Relaxed crystal structures

HfTaC2 (R-3m), relaxed in r2SCAN:
{"group": "R-3m", "cell": {"a": 3.215, "c": 31.5}, "sites": [["Hf", "6c", 0, 0, 0.3759], ["Ta", "6c", 0, 0, 0.1265], ["C", "3a", 0, 0, 0], ["C", "3b", 0, 0, 0.5], ["C", "6c", 0, 0, 0.247]]}

ThTaC2 (Pnma), relaxed in r2SCAN:
{"group": "Pnma", "cell": {"a": 5.99, "b": 3.522, "c": 11.353}, "sites": [["Th", "4c", 0.0813, 0.25, 0.1408], ["Ta", "4c", 0.4166, 0.25, 0.8931], ["C", "4c", 0.1666, 0.25, 0.7528], ["C", "4c", 0.2136, 0.25, 0.4829]]}

ThTaC2 (R-3m), relaxed in r2SCAN:
{"group": "R-3m", "cell": {"a": 3.371, "c": 17.549}, "sites": [["Th", "3a", 0, 0, 0], ["Ta", "3b", 0, 0, 0.5], ["C", "6c", 0, 0, 0.2352]]}
